Relaxed structures: Pb(001) on TaN-ended TaN(0001) (ε-TaN structure)

The metal film is strained to fit the substrate, and the learned potential PET-MAD placed it. DFT then relaxed the substrate's upper half and the film's two nearest planes, with the rest of the film rigid.

The strained film alone (36 Pb atoms), relaxed in r2SCAN+rVV10:
36
Lattice="5.189 0 0 2.5945 22.469 0 0 0 28.4416" pbc="T T F"
Pb 5.078 1.954 15.178
Pb 2.646 4.461 15.172
Pb 5.085 6.957 15.156
Pb 2.633 9.429 15.182
Pb 5.109 11.933 15.159
Pb 2.623 14.426 15.177
Pb 5.195 16.912 15.177
Pb 2.561 19.452 15.171
Pb 5.206 21.927 15.168
Pb 2.58 1.945 17.389
Pb 5.207 4.433 17.393
Pb 2.56 6.94 17.417
Pb 5.204 9.452 17.396
Pb 2.587 11.94 17.392
Pb 5.204 14.44 17.406
Pb 2.601 16.933 17.391
Pb 5.189 19.42 17.388
Pb 2.615 21.899 17.401
Pb 5.175 1.953 19.95
Pb 2.581 4.449 19.95
Pb 5.175 6.946 19.95
Pb 2.581 9.442 19.95
Pb 5.175 11.939 19.95
Pb 2.581 14.436 19.95
Pb 5.175 16.932 19.95
Pb 2.581 19.429 19.95
Pb 5.175 21.925 19.95
Pb 2.581 1.953 22.427
Pb 5.175 4.449 22.427
Pb 2.581 6.946 22.427
Pb 5.175 9.442 22.427
Pb 2.581 11.939 22.427
Pb 5.175 14.436 22.427
Pb 2.581 16.932 22.427
Pb 5.175 19.429 22.427
Pb 2.581 21.925 22.427

The substrate's slab alone (45 N and 45 Ta atoms), relaxed in r2SCAN+rVV10:
90
Lattice="5.189 0 0 2.5945 22.469 0 0 0 28.4416" pbc="T T F"
Ta 2.595 1.499 5.5
Ta 5.187 2.997 5.5
Ta 5.189 5.993 5.5
Ta 2.592 7.49 5.5
Ta 2.595 10.487 5.5
Ta 5.187 11.984 5.5
Ta 5.189 14.981 5.5
Ta 2.592 16.478 5.5
Ta 2.595 19.475 5.5
Ta 5.187 20.972 5.5
Ta 0 0.001 6.877
N 2.028 0.001 6.921
N 4.175 1.757 6.923
N 1.579 2.737 6.92
Ta 2.594 4.495 6.877
N 4.623 4.495 6.921
N 1.58 6.251 6.923
N 4.174 7.231 6.92
N 2.028 8.988 6.921
Ta 5.189 8.988 6.877
N 4.175 10.745 6.923
N 1.579 11.725 6.92
Ta 2.594 13.482 6.877
N 4.623 13.482 6.921
N 6.769 15.239 6.923
N 4.174 16.219 6.92
Ta 5.189 17.976 6.877
N 7.217 17.976 6.921
N 4.175 19.732 6.923
N 6.768 20.713 6.92
Ta 2.595 1.498 8.369
Ta 5.189 2.996 8.369
Ta 5.189 5.992 8.369
Ta 2.595 7.49 8.369
Ta 2.595 10.486 8.369
Ta 5.189 11.983 8.369
Ta 5.189 14.979 8.369
Ta 2.595 16.477 8.369
Ta 2.595 19.473 8.369
Ta 5.189 20.971 8.369
Ta 5.188 -0.001 9.75
Ta 2.594 4.493 9.75
Ta 5.188 8.987 9.75
Ta 2.594 13.481 9.75
Ta 5.188 17.974 9.75
N 2.028 -0.001 9.812
N 4.174 1.756 9.812
N 1.579 2.737 9.812
N 4.622 4.493 9.812
N 1.579 6.25 9.812
N 4.174 7.231 9.812
N 2.028 8.987 9.812
N 4.174 10.743 9.812
N 1.579 11.724 9.812
N 4.622 13.481 9.812
N 6.768 15.237 9.812
N 4.174 16.218 9.812
N 7.217 17.974 9.812
N 4.174 19.731 9.812
N 6.768 20.712 9.812
Ta 2.594 1.498 11.383
Ta 5.187 2.995 11.383
Ta 5.188 5.992 11.383
Ta 2.592 7.489 11.383
Ta 2.594 10.485 11.383
Ta 5.187 11.983 11.383
Ta 5.188 14.979 11.383
Ta 2.592 16.477 11.383
Ta 2.594 19.473 11.383
Ta 5.187 20.971 11.383
N 1.927 0 12.566
Ta 5.187 -0.002 12.567
N 4.224 1.669 12.567
N 1.627 2.821 12.566
Ta 2.592 4.492 12.567
N 4.521 4.494 12.566
N 1.629 6.163 12.567
N 4.222 7.315 12.566
N 1.927 8.987 12.566
Ta 5.187 8.986 12.567
N 4.224 10.657 12.567
N 1.628 11.809 12.566
Ta 2.592 13.48 12.567
N 4.521 13.481 12.566
N 6.818 15.151 12.567
N 4.222 16.303 12.566
Ta 5.187 17.974 12.567
N 7.116 17.975 12.566
N 4.224 19.645 12.567
N 6.816 20.797 12.566

The strained film alone (36 Pb atoms), relaxed in r2SCAN+rVV10:
36
Lattice="5.189 0 0 2.5945 22.469 0 0 0 28.4416" pbc="T T F"
Pb 5.16 2.056 15.099
Pb 2.565 4.553 15.099
Pb 5.16 7.049 15.099
Pb 2.565 9.546 15.099
Pb 5.16 12.042 15.099
Pb 2.565 14.539 15.099
Pb 5.16 17.036 15.099
Pb 2.565 19.532 15.099
Pb 5.16 22.029 15.099
Pb 2.565 2.056 17.321
Pb 5.16 4.553 17.321
Pb 2.565 7.049 17.321
Pb 5.16 9.546 17.321
Pb 2.565 12.043 17.321
Pb 5.16 14.539 17.321
Pb 2.565 17.036 17.321
Pb 5.16 19.532 17.321
Pb 2.565 22.029 17.321
Pb 5.159 2.059 19.855
Pb 2.564 4.555 19.855
Pb 5.159 7.052 19.855
Pb 2.565 9.549 19.855
Pb 5.159 12.045 19.855
Pb 2.564 14.542 19.855
Pb 5.159 17.038 19.855
Pb 2.564 19.535 19.855
Pb 5.159 22.031 19.855
Pb 2.565 2.059 22.332
Pb 5.159 4.555 22.332
Pb 2.565 7.052 22.332
Pb 5.159 9.549 22.332
Pb 2.565 12.045 22.332
Pb 5.159 14.542 22.332
Pb 2.564 17.038 22.332
Pb 5.159 19.535 22.332
Pb 2.564 22.031 22.332
